Relaxed structures from a DFT study of SiH4 adsorbed on Si-terminated Mo5Si3(110)

They can include metastable forms and reference structures, such as a clean host or a free molecule. Learned potentials proposed many of the starting structures, and made any amorphous part.

A slab (H4Mo30Si25), relaxed in rev-vdW-DF2 with the first 21 atoms held:
59
Lattice="10.0396 0 0 -0.743 10.012 0 0 0 22.5" pbc="T T F"
Si 9.141 0.834 6
Si 7.344 2.503 6
Si 5.547 4.172 6
Si 3.75 5.84 6
Si 1.953 7.509 6
Si 0.156 9.178 6
Mo 6.842 0.161 7.01
Mo 1.4 1.508 7.01
Mo 3.248 3.498 7.01
Mo 7.846 4.845 7.01
Mo -0.346 6.835 7.01
Mo 4.251 8.183 7.01
Si 4.121 0.834 7.129
Si 0.527 4.172 7.129
Si 6.973 7.509 7.129
Mo 8.93 2.409 8.058
Mo 5.758 2.597 8.058
Mo 5.335 5.746 8.058
Mo 2.164 5.935 8.058
Mo 1.741 9.083 8.058
Mo 8.61 9.272 8.058
Mo 5.003 0.012 9.415
Si 0.79 0.843 9.396
Si 7.472 0.829 9.374
Si 3.859 4.163 9.396
Si 7.216 4.177 9.374
Mo -0.355 4.994 9.415
Mo 7.858 6.692 9.426
Si 0.286 7.51 9.377
Si 3.619 7.509 9.377
Mo 6.087 8.326 9.425
Mo 3.24 1.663 9.46
Mo 1.408 3.343 9.46
Mo 8.949 2.412 10.73
Mo 5.739 2.595 10.73
Mo 5.337 5.748 10.715
Mo 2.181 5.894 10.745
Mo 1.724 9.124 10.744
Mo 8.608 9.271 10.715
Mo 6.803 0.148 11.714
Mo 7.885 4.859 11.715
Mo -0.348 6.808 11.719
Mo 4.253 8.211 11.718
Si 4.134 0.809 11.803
Si 0.514 4.197 11.804
Si 6.972 7.509 11.828
Mo 1.339 1.493 11.936
Mo 3.309 3.513 11.935
Si 7.344 2.503 12.729
Si 1.953 7.51 12.73
Si 9.053 0.768 12.769
Si 5.634 4.24 12.77
Si 3.785 5.91 12.799
Si 0.121 9.109 12.799
H 0.866 1.752 13.653
H 3.783 3.255 13.651
Si 2.326 2.502 14.088
H 3.031 1.526 14.978
H 1.624 3.477 14.982

A slab (H4Mo30Si25), relaxed in rev-vdW-DF2 with the first 21 atoms held:
59
Lattice="10.0396 0 0 -0.743 10.012 0 0 0 22.5" pbc="T T F"
Si 9.141 0.834 6
Si 7.344 2.503 6
Si 5.547 4.172 6
Si 3.75 5.84 6
Si 1.953 7.509 6
Si 0.156 9.178 6
Mo 6.842 0.161 7.01
Mo 1.4 1.508 7.01
Mo 3.248 3.498 7.01
Mo 7.846 4.845 7.01
Mo -0.346 6.835 7.01
Mo 4.251 8.183 7.01
Si 4.121 0.834 7.129
Si 0.527 4.172 7.129
Si 6.973 7.509 7.129
Mo 8.93 2.409 8.058
Mo 5.758 2.597 8.058
Mo 5.335 5.746 8.058
Mo 2.164 5.935 8.058
Mo 1.741 9.083 8.058
Mo 8.61 9.272 8.058
Si 0.763 0.844 9.376
Si 7.457 0.828 9.401
Mo 3.24 1.655 9.419
Mo 1.415 3.356 9.424
Si 3.881 4.175 9.377
Si 7.219 4.171 9.38
Mo -0.356 4.989 9.428
Mo 7.853 6.686 9.415
Si 0.278 7.501 9.378
Si 3.641 7.523 9.4
Mo 6.09 8.339 9.449
Mo 5.01 0.01 9.46
Mo 8.932 2.411 10.719
Mo 5.769 2.564 10.738
Mo 2.174 5.944 10.724
Mo 1.76 9.09 10.708
Mo 8.577 9.269 10.74
Mo 5.323 5.787 10.752
Mo 1.439 1.522 11.716
Mo 3.247 3.468 11.717
Mo 7.859 4.878 11.725
Mo -0.395 6.812 11.725
Si 4.116 0.852 11.809
Si 0.536 4.165 11.822
Si 6.98 7.497 11.797
Mo 6.874 0.181 11.944
Mo 4.21 8.161 11.949
Si 5.553 4.165 12.732
Si 0.166 9.186 12.714
Si 9.218 0.882 12.776
Si 7.383 2.566 12.787
Si 3.735 5.759 12.805
Si 1.854 7.438 12.767
H 3.156 8.402 13.411
H 6.961 0.092 13.779
Si 5.203 8.88 14.11
H 6.151 7.999 14.869
H 4.393 9.611 15.141
